Relaxed structures: R-3m Ba3As2O8(0001) on I-42d AgInS2(103)

4 cells of Ba3As2O8(0001) on 2 of AgInS2(103), with [1-210] along [010]; the film is strained by +4.9% and +2.2% in the plane and −1.9% along its normal. The learned potential PET-MAD placed the film on the substrate, for up to three pairs of terminations. DFT then relaxed up to 6 Å on each side of the interface, with the rest of the substrate held and the rest of the film rigid, and the same atoms of each slab alone.

The interface (28 Ag, 24 As, 36 Ba, 28 In, 96 O and 56 S atoms), relaxed in r2SCAN+rVV10:
268
Lattice="5.8769 0 0 0 20.9023 0 0 0 56" pbc="T T F"
S 4.721 3.719 6.885
S 1.782 14.171 6.885
S 1.547 10.015 7.381
S 4.486 20.466 7.381
Ag 3.026 5.101 7.738
Ag 0.087 15.552 7.738
Ag 3.476 1.804 7.945
Ag 0.537 12.255 7.945
In 0.421 8.437 8.69
In 3.359 18.888 8.69
In 5.81 4.017 9.01
S 1.297 6.155 8.972
In 2.872 14.468 9.01
S 4.236 16.606 8.972
S 1.451 2.081 9.486
S 4.389 12.532 9.486
Ag 5.552 0.11 9.594
Ag 2.614 10.561 9.594
S 4.431 8.672 10.259
S 1.493 19.123 10.259
Ag 3.158 6.532 10.779
Ag 0.22 16.983 10.779
S 4.449 4.409 11.071
S 1.51 14.86 11.071
In 2.888 2.525 11.45
In 5.827 12.976 11.45
S 4.377 0.564 11.825
S 1.439 11.015 11.825
In 0 9.047 12.259
In 2.938 19.498 12.259
S 1.469 7.104 12.686
S 4.408 17.556 12.686
Ag 0 5.061 13.048
Ag 2.938 15.512 13.048
S 1.529 3.067 13.443
S 4.468 13.519 13.443
Ag 0 1.074 13.837
Ag 2.938 11.525 13.837
S 4.408 9.482 14.2
S 1.469 19.933 14.2
In 2.938 7.539 14.626
In 0 17.99 14.626
S 4.348 5.546 15.021
S 1.409 15.997 15.021
In 2.938 3.553 15.416
In 0 14.004 15.416
S 4.408 1.61 15.843
S 1.469 12.061 15.843
Ag 0 10.018 16.205
Ag 2.938 20.469 16.205
S 1.529 8.024 16.599
S 4.468 18.476 16.599
Ag 0 6.031 16.994
Ag 2.938 16.482 16.994
S 1.469 3.987 17.356
S 4.408 14.438 17.356
In 0 2.045 17.783
In 2.938 12.496 17.783
S 1.409 0.052 18.178
S 4.348 10.503 18.178
In 2.938 8.51 18.573
In 0 18.961 18.573
S 4.408 6.567 19
S 1.469 17.018 19
Ag 2.938 4.523 19.362
Ag 0 14.975 19.362
S 4.468 2.53 19.756
S 1.529 12.981 19.756
Ag 2.938 0.537 20.151
Ag 0 10.988 20.151
S 1.469 8.944 20.513
S 4.408 19.395 20.513
In 0 7.002 20.94
In 2.938 17.453 20.94
S 1.409 5.009 21.335
S 4.348 15.46 21.335
In 0 3.016 21.729
In 2.938 13.467 21.729
S 1.469 1.073 22.156
S 4.408 11.524 22.156
Ag 2.938 9.48 22.519
Ag 0 19.932 22.519
S 4.468 7.487 22.913
S 1.529 17.938 22.913
Ag 2.947 5.508 23.35
Ag 5.788 16.039 23.4
S 1.368 13.915 23.602
S 4.348 3.395 23.666
In 2.816 1.486 24.2
In 5.816 11.953 24.157
S 1.448 10.002 24.42
S 4.314 20.431 24.371
In 0.053 8.085 24.882
In 2.884 18.544 24.951
S 1.231 5.871 25.222
S 4.018 16.312 25.228
Ag 2.814 13.994 25.681
Ag 5.674 3.799 25.786
S 4.525 12.322 26.206
S 1.578 2.057 26.279
In 3.38 5.949 26.335
In 0.204 16.503 26.444
Ag 0.012 0.153 26.482
Ag 3.022 10.403 26.518
S 4.35 8.12 26.76
S 1.272 18.629 26.817
S 1.196 14.61 27.546
S 3.848 20.542 27.819
S 4.301 4.294 27.873
In 3.453 1.923 28.153
S 1.214 10.205 28.16
In 0.243 12.361 28.292
O 4.562 12.406 29.874
Ba 4.765 9.251 30.011
Ba 5.72 19.886 30.134
Ba 1.879 4.711 30.207
Ba 2.635 15.28 30.211
O 3.491 2.308 30.297
O 1.183 12.937 30.425
O 0.377 1.81 30.454
O 3.318 7.026 30.648
O 0.609 7.224 30.618
O 4.003 17.733 30.602
O 1.262 17.6 30.679
O 5.231 4.329 30.991
O 5.143 14.867 30.987
O 2.485 20.046 31.028
As 4.98 2.676 31.148
As 5.505 13.231 31.078
O 2.216 9.494 31.165
As 2.623 18.4 31.328
As 2.003 7.846 31.366
O 2.17 4.158 32.62
O 5.048 9.332 32.575
O 5.285 12.582 32.613
O 2.19 14.636 32.632
O 5.445 19.826 32.64
Ba 2.17 1.145 32.677
Ba 2.327 11.581 32.665
O 4.769 2.206 32.754
Ba 5.019 6.32 32.759
Ba 5.443 16.848 32.753
O 1.952 7.367 32.984
O 2.67 17.979 32.966
As 5.18 9.598 34.231
As 2.172 4.354 34.296
As 2.316 14.812 34.301
As 5.23 20.063 34.294
O 0.752 10.382 34.667
O 3.759 20.803 34.706
O 0.669 0.095 34.84
O 0.734 5.107 34.799
O 3.55 5.202 34.808
O 3.846 10.52 34.767
O 3.789 15.527 34.755
O 2.199 2.763 34.923
O 5.123 8.038 34.939
O 2.271 13.212 34.916
O 0.974 15.693 34.856
O 5.3 18.487 34.965
Ba 5.195 2.673 35.401
Ba 2.256 7.899 35.401
Ba 5.195 13.124 35.401
Ba 2.256 18.35 35.401
Ba 2.256 0.895 36.972
Ba 5.194 6.121 36.972
Ba 2.256 11.346 36.972
Ba 5.194 16.572 36.972
O 5.196 0.773 37.562
O 0.842 3.616 37.551
O 3.673 3.615 37.552
O 2.258 5.998 37.562
O 0.735 8.841 37.552
O 3.781 8.841 37.551
O 5.196 11.224 37.562
O 0.842 14.067 37.551
O 3.673 14.066 37.552
O 2.258 16.449 37.562
O 0.735 19.292 37.552
O 3.781 19.292 37.551
As 2.257 4.387 38.119
As 5.196 9.613 38.119
As 2.257 14.838 38.119
As 5.196 20.064 38.119
O 2.257 0.956 39.495
O 5.196 6.182 39.495
O 2.257 11.407 39.495
O 5.196 16.633 39.495
Ba 5.193 2.654 39.653
Ba 2.255 7.88 39.653
Ba 5.193 13.105 39.653
Ba 2.255 18.331 39.653
O 2.257 4.351 39.813
O 5.195 9.577 39.813
O 2.257 14.803 39.813
O 5.195 20.028 39.813
As 2.256 0.92 41.188
As 5.194 6.146 41.188
As 2.256 11.371 41.188
As 5.194 16.597 41.188
O 5.197 4.535 41.745
O 2.258 9.76 41.745
O 5.197 14.986 41.745
O 2.258 20.212 41.745
O 0.837 1.687 41.755
O 3.67 1.694 41.755
O 0.732 6.92 41.755
O 3.776 6.913 41.755
O 0.837 12.139 41.755
O 3.67 12.145 41.755
O 0.732 17.371 41.755
O 3.776 17.364 41.755
Ba 2.256 4.415 42.336
Ba 5.195 9.641 42.336
Ba 2.256 14.866 42.336
Ba 5.195 20.092 42.336
Ba 5.194 2.637 43.907
Ba 2.256 7.862 43.907
Ba 5.194 13.088 43.907
Ba 2.256 18.314 43.907
O 0.842 0.132 44.486
O 3.673 0.131 44.486
O 2.258 2.514 44.496
O 0.735 5.357 44.486
O 3.781 5.358 44.486
O 5.196 7.74 44.496
O 0.842 10.583 44.486
O 3.673 10.582 44.486
O 2.258 12.966 44.496
O 0.735 15.808 44.486
O 3.781 15.809 44.486
O 5.196 18.191 44.496
As 2.257 0.903 45.021
As 5.196 6.129 45.021
As 2.257 11.354 45.021
As 5.196 16.58 45.021
O 5.191 2.741 46.404
O 2.253 7.967 46.404
O 5.191 13.193 46.404
O 2.253 18.418 46.404
O 2.257 0.877 46.715
Ba 2.255 4.379 46.659
O 5.196 6.103 46.715
Ba 5.194 9.604 46.659
O 2.257 11.328 46.715
Ba 2.255 14.83 46.659
O 5.196 16.554 46.715
Ba 5.194 20.055 46.659
As 5.191 2.664 48.097
As 2.253 7.889 48.097
As 5.191 13.115 48.097
As 2.253 18.34 48.097
O 5.199 1.044 48.624
O 2.261 6.27 48.624
O 5.199 11.496 48.624
O 2.261 16.721 48.624
O 0.701 3.441 48.695
O 3.794 3.421 48.698
O 0.856 8.646 48.698
O 3.639 8.666 48.695
O 0.701 13.892 48.695
O 3.794 13.872 48.698
O 0.856 19.097 48.698
O 3.639 19.117 48.695
Ba 2.261 0.942 49.104
Ba 5.199 6.167 49.104
Ba 2.261 11.393 49.104
Ba 5.199 16.619 49.104

The strained slab of R-3m Ba3As2O8(0001) alone (24 As, 36 Ba and 96 O atoms), relaxed in r2SCAN+rVV10:
156
Lattice="5.8769 0 0 0 20.9023 0 0 0 32" pbc="T T F"
Ba 2.252 4.412 6.56
Ba 5.19 9.625 6.559
Ba 2.259 14.855 6.559
Ba 5.193 20.079 6.559
O 3.976 1.673 6.885
O 1.021 6.91 6.895
O 3.972 12.126 6.891
O 1.034 17.352 6.884
O 0.834 2.09 7.011
O 4.995 4.254 7.036
O 3.759 7.303 6.997
O 2.06 9.481 7.039
O 0.831 12.537 7.001
O 4.995 14.703 7.04
O 3.769 17.76 7.011
O 2.059 19.929 7.038
As 5.201 2.645 7.549
As 5.203 13.094 7.55
As 2.259 7.871 7.55
As 2.261 18.32 7.55
Ba 2.34 0.96 9.008
O 2.185 4.406 8.958
Ba 5.26 6.185 9.011
O 5.124 9.62 8.957
Ba 2.33 11.412 9.009
O 2.178 14.85 8.958
Ba 5.279 16.635 9.01
O 5.114 20.079 8.958
O 5.095 2.546 9.234
O 2.174 7.77 9.236
O 5.11 12.99 9.235
O 2.154 18.217 9.235
As 2.253 4.405 10.646
As 5.193 9.628 10.646
As 2.255 14.855 10.647
As 5.193 20.081 10.646
O 3.666 5.203 11.142
O 0.731 10.427 11.139
O 3.671 15.653 11.137
O 0.732 20.878 11.137
O 2.253 2.785 11.173
O 0.863 5.214 11.197
O 5.194 8.009 11.176
O 3.805 10.439 11.196
O 2.258 13.235 11.175
O 0.868 15.665 11.201
O 5.193 18.462 11.175
O 3.806 20.892 11.201
Ba 5.201 2.667 11.749
Ba 2.263 7.893 11.749
Ba 5.201 13.118 11.749
Ba 2.263 18.344 11.749
Ba 2.262 0.889 13.32
Ba 5.201 6.114 13.32
Ba 2.262 11.34 13.32
Ba 5.201 16.566 13.32
O 5.202 0.767 13.91
O 0.849 3.61 13.899
O 3.679 3.609 13.9
O 2.264 5.992 13.91
O 0.741 8.834 13.9
O 3.787 8.835 13.899
O 5.202 11.218 13.91
O 0.849 14.061 13.899
O 3.679 14.06 13.9
O 2.264 16.443 13.91
O 0.741 19.285 13.9
O 3.787 19.286 13.899
As 2.264 4.381 14.467
As 5.202 9.607 14.467
As 2.264 14.832 14.467
As 5.202 20.058 14.467
O 2.264 0.95 15.842
O 5.202 6.176 15.842
O 2.264 11.401 15.842
O 5.202 16.627 15.842
Ba 5.199 2.648 16.001
Ba 2.261 7.874 16.001
Ba 5.199 13.099 16.001
Ba 2.261 18.325 16.001
O 2.263 4.345 16.16
O 5.202 9.571 16.16
O 2.263 14.796 16.16
O 5.202 20.022 16.16
As 2.262 0.914 17.536
As 5.2 6.14 17.536
As 2.262 11.365 17.536
As 5.2 16.591 17.536
O 0.844 1.681 18.103
O 3.677 1.688 18.102
O 5.203 4.529 18.093
O 0.739 6.914 18.102
O 3.782 6.907 18.103
O 2.265 9.754 18.093
O 0.844 12.132 18.103
O 3.677 12.139 18.102
O 5.203 14.98 18.093
O 0.739 17.365 18.102
O 3.782 17.358 18.103
O 2.265 20.205 18.093
Ba 2.263 4.409 18.684
Ba 5.201 9.635 18.684
Ba 2.263 14.86 18.684
Ba 5.201 20.086 18.684
Ba 5.201 2.631 20.255
Ba 2.262 7.856 20.255
Ba 5.201 13.082 20.255
Ba 2.262 18.308 20.255
O 0.849 0.126 20.834
O 3.679 0.125 20.834
O 2.264 2.508 20.844
O 0.741 5.351 20.834
O 3.787 5.352 20.834
O 5.202 7.734 20.844
O 0.849 10.577 20.834
O 3.679 10.576 20.834
O 2.264 12.96 20.844
O 0.741 15.802 20.834
O 3.787 15.803 20.834
O 5.202 18.185 20.844
As 2.264 0.897 21.369
As 5.202 6.122 21.369
As 2.264 11.348 21.369
As 5.202 16.574 21.369
O 5.198 2.735 22.752
O 2.259 7.961 22.752
O 5.198 13.187 22.752
O 2.259 18.412 22.752
Ba 2.262 4.373 23.007
Ba 5.2 9.598 23.007
Ba 2.262 14.824 23.007
Ba 5.2 20.049 23.007
O 2.264 0.871 23.062
O 5.202 6.097 23.062
O 2.264 11.322 23.062
O 5.202 16.548 23.062
As 5.197 2.657 24.445
As 2.259 7.883 24.445
As 5.197 13.108 24.445
As 2.259 18.334 24.445
O 5.206 1.038 24.972
O 0.707 3.435 25.043
O 3.801 3.414 25.045
O 2.267 6.264 24.972
O 0.862 8.64 25.045
O 3.645 8.66 25.043
O 5.206 11.489 24.972
O 0.707 13.886 25.043
O 3.801 13.866 25.045
O 2.267 16.715 24.972
O 0.862 19.091 25.045
O 3.645 19.111 25.043
Ba 2.267 0.936 25.451
Ba 5.206 6.161 25.451
Ba 2.267 11.387 25.451
Ba 5.206 16.612 25.451

The interface (28 Ag, 24 As, 36 Ba, 28 In, 96 O and 56 S atoms), relaxed in r2SCAN+rVV10:
268
Lattice="5.8769 0 0 0 20.9023 0 0 0 57.6" pbc="T T F"
S 1.687 5.009 7.291
S 4.625 15.46 7.291
S 1.336 1.138 8.344
S 4.275 11.589 8.344
In 0.487 3.474 8.532
In 3.425 13.925 8.532
S 4.294 7.694 9.449
S 1.356 18.145 9.449
Ag 2.468 5.723 9.466
Ag 5.406 16.174 9.466
In 3.244 9.854 9.652
In 0.306 20.305 9.652
S 4.49 3.738 10.108
S 1.551 14.189 10.108
Ag 2.836 1.82 10.288
Ag 5.774 12.271 10.288
S 1.237 10.121 10.984
S 4.175 20.572 10.984
In 5.851 7.966 11.32
In 2.912 18.417 11.32
S 1.448 6.047 11.75
S 4.386 16.498 11.75
In 5.843 4.077 12.131
In 2.905 14.528 12.131
S 1.491 2.157 12.512
S 4.429 12.608 12.512
Ag 0.004 0.099 12.84
Ag 2.943 10.55 12.84
S 4.468 8.562 13.314
S 1.529 19.013 13.314
Ag 2.938 6.568 13.708
Ag 0 17.02 13.708
S 4.408 4.524 14.071
S 1.469 14.976 14.071
In 2.938 2.582 14.498
In 0 13.033 14.498
S 4.348 0.589 14.892
S 1.409 11.04 14.892
In 0 9.047 15.287
In 2.938 19.498 15.287
S 1.469 7.104 15.714
S 4.408 17.556 15.714
Ag 0 5.061 16.076
Ag 2.938 15.512 16.076
S 1.529 3.067 16.471
S 4.468 13.519 16.471
Ag 0 1.074 16.865
Ag 2.938 11.525 16.865
S 4.408 9.482 17.227
S 1.469 19.933 17.227
In 2.938 7.539 17.654
In 0 17.99 17.654
S 4.348 5.546 18.049
S 1.409 15.997 18.049
In 2.938 3.553 18.444
In 0 14.004 18.444
S 4.408 1.61 18.87
S 1.469 12.061 18.87
Ag 0 10.018 19.233
Ag 2.938 20.469 19.233
S 1.529 8.024 19.627
S 4.468 18.476 19.627
Ag 0 6.031 20.022
Ag 2.938 16.482 20.022
S 1.469 3.987 20.384
S 4.408 14.438 20.384
In 0 2.045 20.811
In 2.938 12.496 20.811
S 1.409 0.052 21.206
S 4.348 10.503 21.206
In 2.938 8.51 21.6
In 0 18.961 21.6
S 4.408 6.567 22.027
S 1.469 17.018 22.027
Ag 2.938 4.523 22.39
Ag 0 14.975 22.39
S 4.468 2.53 22.784
S 1.529 12.981 22.784
Ag 2.938 0.537 23.179
Ag 0 10.988 23.179
S 1.469 8.944 23.541
S 4.408 19.395 23.541
In 0 7.002 23.968
In 2.938 17.453 23.968
S 1.442 5.04 24.404
S 4.408 15.513 24.406
In 2.958 13.513 24.726
In 5.862 3.044 24.782
S 4.4 11.54 25.135
S 1.448 1.069 25.151
Ag 2.897 9.531 25.599
Ag 5.726 20.004 25.662
S 4.446 7.484 25.946
S 1.59 18.034 25.981
Ag 2.617 5.554 26.636
S 1.459 14.027 26.614
Ag 5.746 16.084 26.576
S 4.329 3.558 26.655
In 2.9 1.523 27.124
In 5.825 12.075 27.099
In 0.495 7.847 27.38
In 3.495 18.401 27.482
S 1.438 10.097 27.619
S 4.488 20.598 27.793
Ag 3.569 14.526 27.913
Ag 0.38 4.093 28.197
S 4.562 16.691 28.722
S 1.509 6.256 28.791
S 1.713 2.195 29.084
S 4.653 12.584 29.106
Ag 2.63 11.192 29.454
Ag 5.644 1.453 30.205
Ba 3.142 3.971 31.324
Ba 0.179 19.003 31.336
Ba 0.351 8.653 31.405
Ba 3.276 14.398 31.396
O 4.105 1.338 31.701
O 2.301 11.662 31.658
O 3.405 19.513 31.726
O 0.212 3.789 31.772
O 4.789 6.233 31.811
O 3.058 9.006 31.795
O 1.626 16.693 31.785
O 0.313 14.258 31.896
O 1.44 0.519 32.049
O 1.641 6.134 32.127
O 4.96 10.945 32.174
O 4.777 16.614 32.157
As 3.058 0.142 32.369
As 3.349 10.552 32.448
As 0.192 5.338 32.482
As 0.356 15.825 32.522
O 3.098 3.511 33.789
O 3.265 13.927 33.816
O 0.385 19.07 33.817
Ba 0.023 1.974 33.891
Ba 3.312 7.187 33.944
O 0.15 8.538 33.851
Ba 0.561 12.395 33.855
Ba 3.085 17.695 33.937
O 3.39 0.126 34.028
O 5.816 5.173 34.139
O 2.914 10.548 34.08
O 0.66 15.785 34.175
As 3.098 3.604 35.474
As 0.256 8.795 35.516
As 3.305 14.054 35.498
As 0.273 19.277 35.489
O 0.258 0.018 35.937
O 0.247 10.441 35.939
O 1.689 2.824 36.031
O 3.092 5.232 35.983
O 4.725 13.277 36.028
O 3.332 15.69 35.98
O 4.734 18.511 36.036
O 4.473 2.791 36.065
O 1.675 8.037 36.063
O 4.746 8.032 36.147
O 1.93 13.251 36.099
O 1.662 18.527 36.131
Ba 3.204 0.13 36.621
Ba 0.266 5.356 36.621
Ba 3.204 10.581 36.621
Ba 0.266 15.807 36.621
Ba 0.266 1.908 38.192
Ba 3.204 7.134 38.192
Ba 0.266 12.359 38.192
Ba 3.204 17.585 38.192
O 3.205 2.031 38.782
O 1.79 4.413 38.771
O 4.621 4.414 38.772
O 0.267 7.256 38.782
O 1.682 9.639 38.772
O 4.729 9.639 38.771
O 3.205 12.482 38.782
O 1.79 14.864 38.771
O 4.621 14.865 38.772
O 0.267 17.707 38.782
O 1.682 20.09 38.772
O 4.729 20.09 38.771
As 3.205 3.642 39.339
As 0.267 8.867 39.339
As 3.205 14.093 39.339
As 0.267 19.318 39.339
O 0.267 1.847 40.715
O 3.205 7.073 40.715
O 0.267 12.298 40.715
O 3.205 17.524 40.715
Ba 3.203 0.149 40.873
Ba 0.264 5.375 40.873
Ba 3.203 10.6 40.873
Ba 0.264 15.826 40.873
O 3.205 3.677 41.033
O 0.266 8.903 41.033
O 3.205 14.129 41.033
O 0.266 19.354 41.033
As 0.265 1.883 42.408
As 3.204 7.109 42.408
As 0.265 12.334 42.408
As 3.204 17.56 42.408
O 1.68 1.109 42.975
O 4.724 1.116 42.975
O 0.268 3.494 42.965
O 1.785 6.341 42.975
O 4.618 6.335 42.975
O 3.206 8.72 42.965
O 1.68 11.56 42.975
O 4.724 11.567 42.975
O 0.268 13.945 42.965
O 1.785 16.793 42.975
O 4.618 16.786 42.975
O 3.206 19.171 42.965
Ba 3.204 3.614 43.556
Ba 0.266 8.839 43.556
Ba 3.204 14.065 43.556
Ba 0.266 19.29 43.556
Ba 3.204 0.166 45.127
Ba 0.266 5.392 45.127
Ba 3.204 10.617 45.127
Ba 0.266 15.843 45.127
O 0.267 0.289 45.717
O 1.682 2.672 45.706
O 4.729 2.671 45.706
O 3.205 5.514 45.717
O 1.79 7.897 45.706
O 4.621 7.898 45.706
O 0.267 10.74 45.717
O 1.682 13.123 45.706
O 4.729 13.122 45.706
O 3.205 15.965 45.717
O 1.79 18.348 45.706
O 4.621 18.349 45.706
As 0.267 1.9 46.241
As 3.205 7.126 46.241
As 0.267 12.351 46.241
As 3.205 17.577 46.241
O 3.201 0.062 47.624
O 0.262 5.287 47.624
O 3.201 10.513 47.624
O 0.262 15.739 47.624
O 0.267 1.926 47.935
Ba 3.203 3.65 47.88
O 3.205 7.152 47.935
Ba 0.265 8.876 47.88
O 0.267 12.377 47.935
Ba 3.203 14.101 47.88
O 3.205 17.603 47.935
Ba 0.265 19.327 47.88
As 3.2 0.14 49.318
As 0.262 5.365 49.318
As 3.2 10.591 49.318
As 0.262 15.816 49.318
O 3.209 1.759 49.844
O 0.27 6.984 49.844
O 3.209 12.21 49.844
O 0.27 17.436 49.844
O 1.648 4.588 49.915
O 4.742 4.608 49.918
O 1.804 9.834 49.918
O 4.587 9.814 49.915
O 1.648 15.039 49.915
O 4.742 15.059 49.918
O 1.804 20.285 49.918
O 4.587 20.265 49.915
Ba 0.27 1.861 50.324
Ba 3.209 7.087 50.324
Ba 0.27 12.312 50.324
Ba 3.209 17.538 50.324
